Relaxed surfaces of TaMgN2 (I41/amd)

Miller indices refer to the conventional cell with roughly a = 4.3 Å, c = 8.8 Å. A slab's termination, or an adsorbate's site, needn't be the most stable one. Unless it was free, the lattice is the bulk crystal's, which may come from another functional.

A (001) slab (6 Mg, 12 N and 6 Ta atoms), relaxed in r2SCAN:
24
Lattice="4.2872 0 0 0 4.2872 0 0 0 25.982" pbc="T T F"
N 0 0 7.437
Mg 0 2.144 7.425
N 2.144 2.144 7.434
Ta 2.144 0 7.627
Ta 0 0 9.659
N 2.144 0 9.68
N 0 2.144 9.667
Mg 2.144 2.144 9.702
N 0 0 11.896
Mg 2.144 0 11.901
Ta 0 2.144 11.89
N 2.144 2.144 11.868
Mg 0 0 14.081
N 2.144 0 14.086
N 0 2.144 14.114
Ta 2.144 2.144 14.092
N 0 0 16.302
Ta 2.144 0 16.323
Mg 0 2.144 16.28
N 2.144 2.144 16.315
Ta 0 0 18.355
N 2.144 0 18.545
N 0 2.144 18.548
Mg 2.144 2.144 18.557

A (100) slab (10 Mg, 20 N and 10 Ta atoms), relaxed in r2SCAN:
40
Lattice="4.2872 0 0 0 8.8453 0 0 0 23.4745" pbc="T T F"
N 2.144 0.082 7.345
N 0 2.13 7.345
N 2.144 4.313 7.413
Mg 0 4.482 7.373
Mg 2.144 6.574 7.373
N 0 6.744 7.413
Ta 2.144 2.252 7.586
Ta 0 8.805 7.586
N 0 0.012 9.536
N 2.144 2.199 9.536
Mg 0 2.254 9.618
N 0 4.405 9.569
N 2.144 6.651 9.569
Mg 2.144 8.802 9.618
Ta 2.144 4.455 9.662
Ta 0 6.601 9.662
N 0 2.234 11.737
Ta 2.144 2.216 11.737
Mg 0 4.403 11.737
N 2.144 4.507 11.737
N 0 6.55 11.737
Mg 2.144 6.654 11.737
Ta 0 8.841 11.737
N 2.144 8.823 11.737
Ta 2.144 4.455 13.812
Ta 0 6.601 13.812
N 0 0.012 13.938
N 2.144 2.199 13.938
Mg 0 2.254 13.857
N 0 4.405 13.905
N 2.144 6.651 13.905
Mg 2.144 8.802 13.857
Ta 2.144 2.252 15.888
Ta 0 8.805 15.888
N 2.144 0.082 16.129
N 0 2.13 16.129
N 2.144 4.313 16.062
Mg 0 4.482 16.102
Mg 2.144 6.574 16.102
N 0 6.744 16.062
